Relaxed point defects in Li2CdSnS4 (Pmn21)

Each is one defect in a periodic cell, named by the atoms that it adds and removes. Nearby atoms may have rearranged, and its site needn't be the most stable one. Unless it was free, the lattice is the bulk crystal's, which may come from another functional.

Cd in place of one S atom (Cd7Li12S23Sn6, charge -4), loosely relaxed in r2SCAN:
48
Lattice="0 6.9859 -6.5371 8.0007 0 -6.5371 -8.0007 -6.9859 -6.5371" pbc="T T T"
S 0.029 -1.122 -17.089
Sn -0.215 1.256 -15.902
S -2.014 -2.342 -14.068
S 0.058 -5.582 -14.027
S 6.023 4.787 -13.916
S -3.879 1.115 -13.845
S 3.855 1.363 -13.762
Li -2.032 -4.58 -13.2
Sn -3.824 -1.176 -13.086
S 0.133 0.845 -12.988
Li -1.784 2.204 -12.981
Cd 0.476 -1.62 -12.789
Li 1.912 2.403 -12.823
S -2.275 -4.505 -10.874
S 1.857 -4.714 -10.677
S -3.848 -1.158 -10.676
S 5.985 2.416 -10.67
S 3.999 5.688 -10.708
S 3.83 -1.078 -10.579
S -2.043 2.612 -10.638
Cd -0.524 -2.382 -10.431
S 1.836 2.614 -10.429
Sn -0.115 0.965 -10.169
Cd -4.057 -5.918 -9.879
Li -5.987 -2.184 -9.9
Li 6.075 4.724 -9.93
Cd -4.015 1.316 -9.752
Cd 3.825 1.283 -9.809
Li 1.934 4.831 -9.773
Li 2.288 -2.591 -9.741
Li -3.19 -3.007 -9.16
S -1.089 -2.958 -7.993
S -5.367 -2.411 -7.544
S 2.125 -2.277 -7.353
S -0.087 1.402 -7.368
S 2.147 4.76 -7.335
S 3.981 1.176 -7.245
Cd -0.161 -0.973 -6.728
Sn 4.036 -1.121 -6.584
Li -2.065 2.417 -6.642
Li 1.908 2.358 -6.628
Li -5.848 -4.579 -6.545
Sn -3.473 -0.961 -6.49
Cd 0.088 6.04 -6.457
S 1.899 2.404 -4.151
S -0.058 -1.021 -4.064
Sn -0.06 1.266 -3.366
Li -2.125 -2.136 -3.29

Cd in place of one S atom (Cd7Li12S23Sn6, charge +3, atomic moments summing to 0.5 μB), loosely relaxed in r2SCAN:
48
Lattice="0 6.9859 -6.5371 8.0007 0 -6.5371 -8.0007 -6.9859 -6.5371" pbc="T T T"
S -0.06 -0.898 -17.02
Sn 0.043 1.423 -16.354
Cd 0.124 -1.167 -14.113
S 0.127 1.327 -13.953
S 0.071 -5.617 -13.884
S -2.008 -2.418 -13.912
S -3.852 1.171 -13.933
S 6.02 4.626 -13.92
S 4.05 1.232 -13.812
Sn -3.888 -1.113 -13.195
Li -1.868 2.3 -13.066
Li -1.971 -4.683 -13.041
Li 2.071 2.372 -13.003
S 1.962 -4.507 -10.765
S 4.124 -1.238 -10.698
S -3.886 -1.128 -10.731
S -1.878 2.387 -10.653
S 4.024 5.54 -10.705
S -1.932 -4.352 -10.556
S 1.935 2.18 -10.59
S 6.152 2.361 -10.616
Li -6.039 -2.171 -10.125
Cd -4.018 -6.092 -9.976
Cd -1.574 -1.781 -9.881
Li 6.037 4.625 -9.851
Cd -4.006 1.296 -9.806
Li 2.358 -2.433 -9.734
Cd 4.11 1.133 -9.717
Sn -0.034 1.18 -9.691
Li 2.024 4.561 -9.733
Li -3.824 -3.443 -8.857
S -5.652 -2.372 -7.552
S 2.101 -2.354 -7.393
S -1.946 -2.25 -7.368
S 0.028 1.325 -7.299
S 2.144 4.682 -7.28
S 4.063 1.084 -7.175
Li -5.886 -4.673 -6.629
Sn 4.074 -1.228 -6.568
Cd 0.03 5.948 -6.593
Sn -3.921 -1.014 -6.526
Li 2.106 2.339 -6.515
Li -1.969 2.375 -6.485
Cd 0.208 -1.016 -6.375
S 2.036 2.418 -4.05
S 0.134 -1.068 -3.883
Li -1.863 -2.255 -3.263
Sn 0.077 1.234 -3.206

Cd in place of one S atom (Cd7Li12S23Sn6, charge +1, atomic moments summing to 0.6 μB), loosely relaxed in r2SCAN:
48
Lattice="0 6.9859 -6.5371 8.0007 0 -6.5371 -8.0007 -6.9859 -6.5371" pbc="T T T"
S -0.004 -1.024 -17.073
Sn 0.025 1.234 -16.275
S -2.061 -2.447 -13.98
S 0.056 -5.615 -13.904
S 0.062 1.178 -13.882
S 5.962 4.665 -13.935
S -3.884 1.111 -13.843
S 4.02 1.191 -13.791
Cd 0.15 -1.306 -13.235
Sn -3.907 -1.178 -13.145
Li -2 -4.698 -13.027
Li -1.884 2.381 -13.027
Li 2.005 2.366 -13.036
S 1.951 -4.653 -10.666
S -3.731 -1.246 -10.689
S 4.022 -1.21 -10.669
S 3.999 5.591 -10.721
Cd -1.043 -1.583 -10.575
S 1.88 2.304 -10.613
S -1.869 2.44 -10.627
S 6.125 2.388 -10.627
S -1.9 -4.501 -10.544
Li -5.979 -2.169 -9.967
Cd -3.998 -6.042 -9.879
Li 6.055 4.667 -9.875
Li 2.154 -2.415 -9.839
Cd -3.912 1.222 -9.799
Cd 4.017 1.204 -9.789
Li 1.979 4.592 -9.77
Sn -0.035 1.054 -9.726
Li -3.424 -3.158 -9.106
S -5.658 -2.382 -7.507
S 2.058 -2.32 -7.429
S -1.943 -2.24 -7.422
S 0.038 1.429 -7.305
S 2.114 4.682 -7.298
S 4.024 1.112 -7.222
Li -5.89 -4.676 -6.569
Sn 4.015 -1.191 -6.589
Cd -0.002 5.952 -6.568
Sn -3.868 -1.07 -6.517
Cd 0.122 -0.938 -6.475
Li -1.987 2.391 -6.526
Li 2.075 2.362 -6.494
S 2.029 2.416 -4.03
S 0.083 -1.032 -3.939
Li -1.932 -2.246 -3.299
Sn 0.054 1.256 -3.231

Cd in place of one S atom (Cd7Li12S23Sn6, charge -1, atomic moments summing to 0.6 μB), relaxed in r2SCAN:
48
Lattice="0 6.9859 -6.5371 8.0007 0 -6.5371 -8.0007 -6.9859 -6.5371" pbc="T T T"
S -0.002 -1.195 -16.978
Sn 0.079 1.166 -16.281
S -0.032 -5.715 -13.867
S -2.138 -2.432 -13.926
S 3.947 1.153 -13.863
S 5.898 4.651 -13.875
S -0.039 1.142 -13.821
S -3.96 1.074 -13.704
Cd 0.018 -1.248 -13.072
Li -2.048 -4.682 -12.96
Sn -3.978 -1.219 -12.992
Li 1.933 2.312 -12.993
Li -1.953 2.365 -12.983
Cd 2.049 -4.016 -10.931
S 0.251 -2.319 -10.853
S 3.998 -1.188 -10.687
S -2.064 -4.862 -10.553
S -3.87 -1.245 -10.6
S 1.892 2.431 -10.586
S 6.051 2.377 -10.605
S -1.845 2.465 -10.585
S 3.917 5.516 -10.649
Li -5.931 -2.256 -9.86
Cd -3.96 1.273 -9.949
Li -1.909 -2.547 -9.842
Cd 3.93 1.26 -9.787
Li 5.994 4.663 -9.795
Cd -3.978 -6.145 -9.72
Sn -0.022 0.973 -9.71
Li 1.91 4.601 -9.682
Li 1.845 -1.282 -9.602
Li -5.914 -4.703 -7.75
S -5.788 -2.363 -7.426
S -1.977 -2.284 -7.358
S 2.015 -2.303 -7.426
S 3.962 1.085 -7.198
S 0.007 1.495 -7.183
S 2.061 4.627 -7.239
Sn -3.923 -1.113 -6.574
Sn 3.954 -1.211 -6.506
Cd 0.017 -0.905 -6.503
Li -2.075 2.339 -6.527
Cd -0.038 5.854 -6.425
Li 2.029 2.337 -6.341
S -0.024 -1.125 -3.936
S 1.948 2.282 -3.829
Li -2.038 -2.299 -3.249
Sn -0.098 1.137 -3.214

Cd in place of one S atom (Cd7Li12S23Sn6, charge -3, atomic moments summing to 0.7 μB), loosely relaxed in r2SCAN:
48
Lattice="0 6.9859 -6.5371 8.0007 0 -6.5371 -8.0007 -6.9859 -6.5371" pbc="T T T"
S 0.024 -1.008 -16.984
Sn -0.124 1.367 -15.99
S -2.078 -2.408 -14.071
S 0.053 -5.559 -13.988
S 6.035 4.803 -13.88
S -3.88 1.109 -13.833
S 3.915 1.337 -13.76
S 0.159 0.837 -13.492
Li -2.055 -4.625 -13.169
Sn -3.85 -1.189 -13.093
Li -1.744 2.188 -13.022
Cd 0.466 -1.612 -12.867
Li 1.926 2.369 -12.923
S -2.255 -4.615 -10.81
S 1.933 -4.695 -10.664
S -3.755 -1.187 -10.671
S 5.998 2.428 -10.661
S -1.974 2.595 -10.654
S 3.959 5.646 -10.703
S 3.846 -1.09 -10.572
Cd -0.701 -2.18 -10.533
S 1.812 2.541 -10.514
Cd -4.127 -5.977 -9.859
Li -5.965 -2.132 -9.85
Sn -0.115 1.014 -9.912
Li 6.057 4.752 -9.915
Li 2.187 -2.518 -9.782
Cd 3.842 1.277 -9.815
Cd -3.942 1.297 -9.74
Li 1.9 4.758 -9.749
Li -3.237 -3.086 -9.11
S -1.058 -2.945 -8.102
S -5.319 -2.422 -7.529
S 2.112 -2.279 -7.368
S -0.074 1.39 -7.356
S 2.084 4.77 -7.286
S 3.955 1.174 -7.241
Cd -0.158 -1.031 -6.683
Sn 4.019 -1.125 -6.577
Li -2.06 2.443 -6.609
Li 1.927 2.378 -6.573
Li -5.842 -4.584 -6.549
Sn -3.434 -0.982 -6.466
Cd 0.056 6.086 -6.388
S 1.883 2.428 -4.111
S -0.054 -1.012 -4.044
Li -2.112 -2.145 -3.262
Sn -0.07 1.27 -3.323

Cd in place of one Sn atom (Cd7Li12S24Sn5, charge -2), loosely relaxed in r2SCAN:
48
Lattice="0 6.9859 -6.5371 8.0007 0 -6.5371 -8.0007 -6.9859 -6.5371" pbc="T T T"
S 0.013 -1.228 -17.011
Cd -0.005 1.209 -16.287
S -0.016 -5.727 -13.92
S -2.06 -2.351 -13.905
S 2.069 -2.34 -13.918
S 5.939 4.641 -13.903
S -4.021 1.081 -13.798
S 4.013 1.095 -13.781
S -0.007 1.357 -13.75
Cd -0.001 -1.002 -13.105
Li -2.026 -4.643 -13.017
Sn -3.982 -1.192 -13.049
Li -2.013 2.271 -13.027
Li 1.99 2.286 -13.042
S -2.021 -4.546 -10.687
S 1.993 -4.52 -10.69
S 4.02 -1.277 -10.655
S -3.979 -1.257 -10.648
S 6.064 2.328 -10.636
S -1.933 2.361 -10.569
S 1.946 2.377 -10.578
S 3.997 5.674 -10.645
S 0.025 -1.12 -10.488
Li -6.022 -2.329 -9.86
Cd -3.896 -5.846 -9.831
Li -1.993 -2.37 -9.822
Li 2.025 -2.365 -9.812
Cd 4.006 1.097 -9.798
Cd -4.12 1.17 -9.844
Sn 0.001 1.17 -9.818
Li 1.985 4.686 -9.788
Li 6.064 4.67 -9.827
S 0.013 1.281 -7.396
S 2.082 4.628 -7.36
S -2.081 -2.375 -7.337
S 2.088 -2.363 -7.341
S 3.994 1.086 -7.248
Cd -0.006 -1.121 -6.555
Li -2.008 2.318 -6.555
Li -5.984 -4.651 -6.492
Sn -4.013 -1.192 -6.53
Sn 4.012 -1.198 -6.502
Li 2.015 2.324 -6.531
Cd 0.021 5.867 -6.375
S 1.925 2.299 -4.095
S -0.008 -1.114 -3.987
Li -1.986 -2.323 -3.265
Sn 0.001 1.175 -3.234

Cd in place of one Sn atom (Cd7Li12S24Sn5, charge -1, atomic moments summing to 0.7 μB), loosely relaxed in r2SCAN:
48
Lattice="0 6.9859 -6.5371 8.0007 0 -6.5371 -8.0007 -6.9859 -6.5371" pbc="T T T"
S 0.095 -1.161 -17.062
Cd -0.12 1.226 -16.264
S -0.018 -5.732 -13.924
S 2.071 -2.367 -13.887
S -2.028 -2.323 -13.917
S 5.941 4.622 -13.897
S -3.994 1.096 -13.798
S 3.993 1.087 -13.771
S -0.016 1.353 -13.771
Li -2.025 -4.64 -13.059
Sn -3.965 -1.185 -13.062
Cd 0.031 -1.014 -13.078
Li -2.013 2.315 -13.02
Li 2 2.291 -13.017
S 1.964 -4.593 -10.691
S -2.046 -4.516 -10.711
S -3.987 -1.256 -10.659
S 3.99 -1.319 -10.648
S 6.061 2.341 -10.624
S -1.939 2.364 -10.571
S 1.937 2.361 -10.578
S 4.023 5.691 -10.646
S 0.002 -1.114 -10.487
Cd -3.93 -5.839 -9.829
Li 1.968 -2.364 -9.782
Li -5.993 -2.345 -9.824
Li -2.018 -2.34 -9.809
Cd -4.068 1.144 -9.821
Cd 4.001 1.08 -9.799
Sn -0.004 1.172 -9.791
Li 2.002 4.684 -9.798
Li 6.078 4.699 -9.829
S 0.008 1.287 -7.379
S 2.114 4.622 -7.373
S -2.07 -2.364 -7.34
S 2.088 -2.372 -7.332
S 3.995 1.081 -7.252
Li -5.991 -4.695 -6.535
Sn -4.004 -1.202 -6.523
Sn 4.018 -1.199 -6.507
Cd 0.005 -1.113 -6.543
Li -2.017 2.306 -6.54
Li 2.021 2.322 -6.534
Cd 0.029 5.845 -6.462
S 1.916 2.323 -4.095
S -0.001 -1.114 -3.981
Li -1.981 -2.316 -3.258
Sn -0.003 1.173 -3.242

Sn in place of one S atom (Cd6Li12S23Sn7, charge -2), loosely relaxed in r2SCAN:
48
Lattice="0 6.9859 -6.5371 8.0007 0 -6.5371 -8.0007 -6.9859 -6.5371" pbc="T T T"
S -0.134 -1.17 -16.803
Sn -0.027 1.216 -16.145
S 2.163 -2.248 -13.954
S 4.005 1.144 -13.947
S 6.119 4.804 -13.903
S -2.069 -2.538 -13.83
S -3.861 0.93 -13.848
S -0.051 1.234 -13.694
Cd -0.012 -1.201 -13.059
Li 2.026 2.283 -13.082
S 0.507 -5.392 -12.973
Sn -3.986 -1.308 -13.038
Li -2.047 2.316 -12.985
Li -1.859 -4.767 -12.804
Sn 1.75 -4.231 -11.066
S 6.02 2.368 -10.828
S 4.124 -1.158 -10.693
S 3.95 5.526 -10.708
S -3.997 -1.384 -10.65
S -2.024 2.358 -10.564
S 1.924 2.367 -10.639
S -0.015 -1.08 -10.486
S -2.141 -4.732 -10.438
Cd -4.276 1.128 -10.066
Cd -4.14 -6.074 -9.893
Li -6.077 -2.346 -9.868
Li -1.986 -2.413 -9.815
Li 2.072 -1.816 -9.802
Sn -0.05 1.236 -9.823
Cd 4.048 1.26 -9.789
Li 5.952 4.507 -9.78
Li 1.894 4.624 -9.79
Li -5.793 -4.651 -7.834
S 2.194 -2.39 -7.501
S -2.052 -2.372 -7.384
S 0.051 1.279 -7.411
S 2.011 4.601 -7.277
S 4.039 1.11 -7.178
Li -1.995 2.37 -6.684
Sn 4.078 -1.218 -6.561
Sn -3.914 -1.083 -6.571
Cd 0.076 -1.141 -6.627
Li 1.974 2.29 -6.288
Cd 0.114 6.072 -6.244
S 0.037 -1.238 -4.161
S 1.743 2.222 -3.784
Li -1.9 -2.32 -3.341
Sn -0.366 0.948 -2.922

Sn in place of one S atom (Cd6Li12S23Sn7, charge -1, atomic moments summing to 0.5 μB), loosely relaxed in r2SCAN:
48
Lattice="0 6.9859 -6.5371 8.0007 0 -6.5371 -8.0007 -6.9859 -6.5371" pbc="T T T"
S -0.151 -1.15 -16.844
Sn -0.062 1.211 -16.167
S 2.123 -2.23 -13.92
S 4.005 1.174 -13.902
S 6.085 4.79 -13.903
S -2.098 -2.503 -13.835
S -3.905 0.982 -13.817
S -0.054 1.267 -13.729
Sn -4.017 -1.278 -13.054
Cd -0.059 -1.155 -13.084
Li 2.005 2.303 -13.071
S 0.477 -5.344 -13.033
Li -2.045 2.337 -13.033
Li -1.907 -4.729 -12.81
Sn 1.898 -4.468 -11.158
S 6.033 2.336 -10.791
S 4.101 -1.196 -10.685
S 3.948 5.534 -10.686
S -4.041 -1.365 -10.649
S 1.948 2.319 -10.636
S -1.924 2.37 -10.604
S -0.045 -1.113 -10.501
S -2.123 -4.693 -10.438
Cd -4.113 -6.067 -9.879
Li -6.115 -2.336 -9.864
Cd -4 1.066 -9.932
Li -2.033 -2.384 -9.803
Li 2.058 -1.853 -9.787
Sn 0.002 1.198 -9.804
Cd 4.071 1.214 -9.76
Li 5.949 4.504 -9.783
Li 1.897 4.601 -9.783
Li -5.81 -4.608 -7.902
S 2.173 -2.394 -7.486
S -2.078 -2.354 -7.389
S 0.042 1.259 -7.41
S 1.982 4.628 -7.281
S 4.033 1.112 -7.168
Cd 0.06 -1.156 -6.605
Sn -3.933 -1.084 -6.555
Li -1.972 2.388 -6.648
Sn 4.057 -1.214 -6.536
Li 1.98 2.301 -6.315
Cd 0.065 6.09 -6.292
S 0.036 -1.248 -4.144
S 1.77 2.229 -3.811
Li -1.9 -2.307 -3.312
Sn -0.316 0.94 -2.931

Sn in place of one Li atom (Cd6Li11S24Sn7, charge +3), loosely relaxed in r2SCAN:
48
Lattice="0 6.9859 -6.5371 8.0007 0 -6.5371 -8.0007 -6.9859 -6.5371" pbc="T T T"
S 0 -1.134 -17.037
Sn -0.116 1.12 -16.331
S 0.031 1.314 -13.966
S -0.02 -5.709 -13.921
S -2.092 -2.25 -13.927
S 5.908 4.591 -13.917
S 2.051 -2.38 -13.82
S 3.903 1.045 -13.785
S -4.019 1.126 -13.825
Li -2.09 -4.556 -13.073
Sn -4.065 -1.283 -13.003
Li -1.926 2.386 -13.03
Li 2.005 2.357 -13.004
Cd -0.141 -0.981 -12.948
S 4.011 5.676 -10.664
S 1.966 -4.696 -10.649
S -1.915 -4.569 -10.648
S -4.017 -1.317 -10.624
S 4.036 -1.331 -10.601
S -1.883 2.368 -10.633
S 1.955 2.361 -10.598
S 6.035 2.359 -10.597
S 0.008 -1.087 -10.464
Cd -4.004 -5.888 -10.067
Li -6.028 -2.297 -9.801
Li -1.962 -2.281 -9.782
Li 1.993 -2.241 -9.789
Cd 3.977 1.083 -9.75
Li 2.014 4.662 -9.833
Li 5.995 4.661 -9.832
Cd -3.775 1.027 -9.741
Sn 0.044 1.214 -9.735
S -2.05 -2.372 -7.366
S 2.084 -2.389 -7.387
S 2.035 4.64 -7.386
S -0.033 1.3 -7.339
S 4.024 1.092 -7.203
Cd 0.057 -1.111 -6.56
Li 2.006 2.304 -6.559
Sn -6.008 -4.685 -6.547
Sn 3.995 -1.216 -6.535
Li -2.078 2.301 -6.532
Cd -0.063 5.714 -6.489
Sn -3.853 -1.166 -6.419
S 1.925 2.432 -4.059
S 0.034 -1.108 -3.979
Sn -0.006 1.184 -3.424
Li -1.936 -2.328 -3.252

Sn in place of one Cd atom (Cd5Li12S24Sn7, charge +2), relaxed in r2SCAN:
48
Lattice="0 6.9859 -6.5371 8.0007 0 -6.5371 -8.0007 -6.9859 -6.5371" pbc="T T T"
S 0.026 -1.162 -17.078
Sn 0.003 1.119 -16.444
S 0.013 -5.73 -13.899
S 0.003 1.206 -13.921
S 5.916 4.598 -13.906
S -1.961 -2.276 -13.839
S 1.979 -2.27 -13.841
S -3.983 1.13 -13.805
S 3.969 1.144 -13.771
Sn 0.005 -1.06 -13.069
Li -2.056 2.366 -13.07
Li -1.993 -4.748 -13.037
Sn -4.042 -1.105 -13.002
Li 2.035 2.385 -13.042
S -1.947 2.377 -10.662
S 4.019 5.654 -10.654
S 1.93 -4.651 -10.602
S -1.927 -4.645 -10.581
S -3.966 -1.29 -10.624
S 3.977 -1.294 -10.622
S 0.011 -1.051 -10.631
S 6.064 2.343 -10.599
S 1.954 2.369 -10.631
Li -6 -2.342 -9.855
Li 6.039 4.642 -9.867
Cd -4.039 -5.93 -9.848
Li 2.008 -2.361 -9.791
Li -1.984 -2.345 -9.809
Cd -3.971 1.108 -9.777
Sn 0.001 1.317 -9.789
Li 2.002 4.688 -9.815
Cd 4.013 1.108 -9.739
S -2.127 -2.328 -7.376
S 2.05 -2.339 -7.377
S -0.025 1.26 -7.412
S 2.164 4.602 -7.361
S 3.991 1.095 -7.202
Cd 0.007 5.82 -6.603
Li -6.007 -4.72 -6.516
Sn 4.005 -1.203 -6.518
Cd -0.001 -1.115 -6.486
Li -2.016 2.328 -6.504
Li 1.998 2.286 -6.508
Sn -3.955 -1.093 -6.449
S 1.913 2.355 -4.066
S 0 -1.108 -3.952
Li -1.986 -2.303 -3.257
Sn -0.008 1.178 -3.231

Cd in place of one Li atom (Cd13Li23S48Sn12, charge +1), relaxed in r2SCAN:
96
Lattice="8.0007 6.9859 -6.5371 -8.0007 6.9859 -6.5371 0 13.9719 6.5371" pbc="T T T"
S 0.016 12.874 -10.504
Li 1.992 11.649 -9.785
Li -1.981 11.665 -9.803
Sn -0.036 15.145 -9.752
S 0.007 8.287 -7.394
S -2.069 11.624 -7.359
S 2.077 11.614 -7.351
S 0.002 15.269 -7.37
S -2.065 18.598 -7.356
S 0.003 22.258 -7.379
S -3.908 8.053 -7.287
S -3.998 15.094 -7.25
S 2.075 18.602 -7.347
S 3.998 8.084 -7.246
S 4.002 15.076 -7.215
Cd -5.983 9.317 -6.536
Li -1.964 9.332 -6.521
Li 2.017 9.304 -6.538
Li 5.937 9.329 -6.523
Sn -3.951 12.831 -6.498
Sn 3.99 12.787 -6.497
Cd 0.018 12.871 -6.506
Li -2.012 16.305 -6.52
Li 2.018 16.302 -6.516
Cd 0.003 19.862 -6.524
Cd -0.023 26.766 -6.514
S -4.007 5.7 -4.113
S 4.014 5.701 -4.121
S -1.917 9.361 -4.09
S 1.93 9.36 -4.098
S 6.084 9.359 -4.09
S -3.998 12.68 -4.109
S 4.005 12.679 -4.102
S -6.073 16.328 -4.084
S -1.923 16.33 -4.082
S 1.927 16.335 -4.08
S 6.073 16.33 -4.084
S -3.997 19.643 -4.125
S 4.001 19.662 -4.112
S -1.905 23.34 -4.096
S 1.926 23.331 -4.095
S -0.012 5.901 -3.974
S -6.058 9.352 -3.986
S 0.002 12.875 -3.955
S 0.004 19.862 -3.968
Cd -3.968 22.047 -3.361
Li -1.985 4.677 -3.261
Li 1.983 4.705 -3.311
Cd 3.992 8.098 -3.276
Sn 0.013 8.188 -3.255
Li -1.979 11.665 -3.251
Li 1.988 11.663 -3.259
Li 6.018 11.668 -3.251
Li -6.011 18.635 -3.277
Li -1.976 18.639 -3.273
Li 1.987 18.642 -3.259
Li 6.01 18.636 -3.273
Sn 0.013 22.147 -3.259
Cd 3.985 22.055 -3.27
Cd -3.924 8.069 -3.211
Li -6.015 11.707 -3.232
Cd -3.997 15.088 -3.245
Cd 3.999 15.082 -3.248
Sn 0.005 15.168 -3.241
S -0.092 1.238 -0.877
S 0.002 8.31 -0.855
S -2.084 4.637 -0.819
S 2.069 4.736 -0.849
S -2.082 11.612 -0.819
S 2.079 11.604 -0.822
S 0.003 15.268 -0.841
S -5.925 18.61 -0.828
S -2.059 18.598 -0.822
S 2.072 18.592 -0.811
S 5.91 18.585 -0.83
S -4.002 15.076 -0.693
S 3.996 15.072 -0.687
Cd -0.07 5.947 0.036
Li -2.014 9.317 0.016
Li 2.016 9.313 0.016
Sn -4 12.788 0.027
Sn 4.004 12.777 0.006
Cd 0.001 12.861 -0.02
Li -5.985 16.288 0.001
Li -2.014 16.283 -0.005
Li 2.014 16.288 0.017
Li 5.986 16.281 -0.002
Sn -3.985 19.724 0.027
Sn 3.993 19.768 0.012
Cd 0.015 19.868 0.002
S -1.938 16.343 2.444
S 1.93 16.346 2.486
S 0.001 5.892 2.576
S 0.001 12.86 2.552
Sn -0.018 15.147 3.222
Sn -0.001 8.188 3.297

One interstitial Li atom (Cd12Li25S48Sn12, charge +1), relaxed in r2SCAN:
97
Lattice="8.0007 6.9859 -6.5371 -8.0007 6.9859 -6.5371 0 13.9719 6.5371" pbc="T T T"
S -0.017 12.868 -10.522
Li -1.993 11.685 -9.759
Li 1.972 11.657 -9.82
Sn 0.003 15.154 -9.777
S -0.004 8.272 -7.376
S 2.042 11.602 -7.383
S 0 15.268 -7.372
S -2.093 18.602 -7.358
S -0.013 22.283 -7.357
S -2.087 11.615 -7.325
S 2.052 18.584 -7.31
S -4.007 8.089 -7.226
S 3.993 8.132 -7.215
S 3.989 15.048 -7.197
S -4.01 15.074 -7.199
Sn 3.991 12.732 -6.571
Cd -0.029 19.876 -6.551
Li -5.995 9.301 -6.511
Li -2.021 9.302 -6.509
Li 1.988 9.321 -6.512
Li 6.002 9.319 -6.517
Sn -4.01 12.784 -6.485
Cd -0.011 12.876 -6.52
Li -2.017 16.288 -6.52
Li 2.012 16.278 -6.472
Cd 0.021 26.834 -6.541
S 3.989 12.506 -4.168
S -4.005 5.701 -4.097
S 3.994 5.711 -4.087
S 1.908 9.327 -4.075
S 6.075 9.328 -4.077
S -6.082 9.357 -4.066
S -1.936 9.355 -4.067
S -4.013 12.679 -4.085
S -6.104 16.346 -4.072
S -1.921 16.347 -4.071
S 3.992 19.625 -4.058
S -4.008 19.703 -4.122
S 1.922 23.306 -4.081
S -1.95 23.37 -4.067
S 0.008 5.88 -3.985
S 0.013 12.912 -3.954
S 1.998 16.364 -3.99
S 5.977 16.368 -3.991
S -0.119 19.922 -3.993
Li 1.813 18.791 -3.355
Li -1.981 4.667 -3.286
Li 1.945 11.617 -3.26
Li 6.034 11.617 -3.256
Cd 3.988 14.822 -3.334
Li 1.982 4.693 -3.225
Cd -4.01 8.105 -3.233
Cd 3.991 8.114 -3.217
Sn -0.02 8.166 -3.239
Li -6.044 11.672 -3.236
Li -1.982 11.67 -3.24
Cd -4.013 15.078 -3.246
Sn 0.011 15.194 -3.221
Li -5.98 18.642 -3.246
Li -2.035 18.645 -3.244
Cd -4.009 22.088 -3.24
Cd 3.993 22.067 -3.234
Sn -0.032 22.195 -3.239
Li 3.99 17.553 -2.321
S 2.137 18.608 -0.873
S 5.856 18.607 -0.871
S -0.008 1.283 -0.846
S -2.058 4.616 -0.847
S 2.068 4.629 -0.788
S -0.021 8.281 -0.834
S -2.077 11.596 -0.777
S 2.077 11.615 -0.824
S 3.991 15.076 -0.753
S -0.005 15.29 -0.825
S -5.916 18.583 -0.809
S -2.092 18.584 -0.809
S -4.01 15.046 -0.669
Cd -0.005 5.889 0.019
Li 1.997 9.301 0.015
Sn -4.012 12.757 0.045
Sn 3.991 12.786 0.022
Cd 0.008 12.882 -0.025
Li -5.983 16.285 0.021
Li -2.033 16.283 0.017
Li 2.002 16.281 0.04
Li 5.979 16.282 0.049
Sn -4.005 19.78 0.041
Cd -0.027 19.85 -0.004
Li -2.035 9.292 0.062
Sn 3.996 19.842 0.074
S 0.102 12.924 2.533
S -1.937 16.317 2.452
S 1.934 16.38 2.462
S -0.038 5.927 2.586
Li -1.828 11.799 3.188
Sn -0.035 8.212 3.319
Sn 0.019 15.201 3.289

Li in place of one Cd atom (Cd11Li25S48Sn12, charge -1), relaxed in r2SCAN:
96
Lattice="8.0007 6.9859 -6.5371 -8.0007 6.9859 -6.5371 0 13.9719 6.5371" pbc="T T T"
S 0.002 12.862 -10.502
Li -1.987 11.648 -9.782
Li 1.991 11.649 -9.78
Sn -0.002 15.156 -9.778
S -0.001 8.272 -7.391
S -0.003 15.258 -7.375
S -2.078 18.588 -7.361
S 2.077 18.589 -7.361
S -0.002 22.251 -7.403
S -2.077 11.609 -7.343
S 2.076 11.609 -7.34
S -4.006 8.078 -7.23
S 4.003 8.079 -7.229
S -3.994 15.054 -7.221
S 3.987 15.056 -7.219
Cd -0.001 19.865 -6.56
Li -5.991 9.336 -6.532
Li -2.014 9.302 -6.52
Li 2.011 9.302 -6.518
Li 5.987 9.339 -6.532
Sn -4.053 12.746 -6.527
Sn 4.051 12.748 -6.524
Cd -0.001 12.85 -6.531
Li -2.021 16.276 -6.529
Li 2.014 16.278 -6.528
Cd 0 26.828 -6.523
S -3.994 5.681 -4.104
S 3.995 5.681 -4.105
S -6.071 9.329 -4.076
S -1.914 9.321 -4.078
S 1.912 9.321 -4.077
S 6.069 9.33 -4.077
S -3.988 12.66 -4.11
S 3.99 12.661 -4.108
S -6.085 16.332 -4.08
S -1.927 16.325 -4.079
S 1.925 16.326 -4.078
S 6.081 16.333 -4.08
S -4.001 19.66 -4.113
S 4.002 19.664 -4.115
S -1.926 23.31 -4.091
S 1.924 23.311 -4.09
S 0 5.878 -3.971
S 0.001 12.864 -3.96
S 0.001 19.851 -3.987
Li -1.984 11.631 -3.262
Li 1.987 11.631 -3.26
Li -6.045 11.677 -3.295
Li 6.048 11.675 -3.294
Cd -4.026 15.055 -3.289
Cd 4.022 15.055 -3.287
Li -6.017 18.629 -3.259
Li -1.984 18.636 -3.265
Li 1.987 18.638 -3.264
Li 6.017 18.63 -3.26
Cd -4.005 22.057 -3.252
Sn -0.002 22.135 -3.253
Cd 4.004 22.061 -3.252
Li -1.974 4.673 -3.197
Li 1.979 4.669 -3.199
Cd -3.986 8.087 -3.231
Cd 3.984 8.087 -3.233
Sn -0.002 8.153 -3.166
Sn -0.002 15.152 -3.248
S -0.002 1.281 -0.835
S -2.029 4.647 -0.788
S 2.027 4.644 -0.789
S -0.005 8.189 -0.804
S -2.076 11.591 -0.809
S 2.074 11.588 -0.807
S -0.002 15.253 -0.842
S -5.92 18.587 -0.811
S -2.073 18.593 -0.82
S 2.073 18.592 -0.82
S 5.919 18.586 -0.811
S -3.996 15.062 -0.712
S 3.991 15.059 -0.71
Li -0.001 5.87 0.003
Li 1.978 9.248 0
Li -1.987 9.253 0
Sn -3.999 12.774 0.015
Cd 0 12.849 0.007
Sn 3.999 12.771 0.016
Li -5.991 16.269 -0.003
Li -2.016 16.283 0.009
Li 2.012 16.281 0.009
Li 5.986 16.268 -0.003
Sn -3.996 19.761 0.034
Sn 3.997 19.761 0.033
Cd 0 19.858 0.036
S 0.001 5.88 2.491
S -1.924 16.333 2.455
S 1.923 16.331 2.455
S 0 12.874 2.572
Sn -0.003 8.112 3.253
Sn -0.002 15.162 3.3
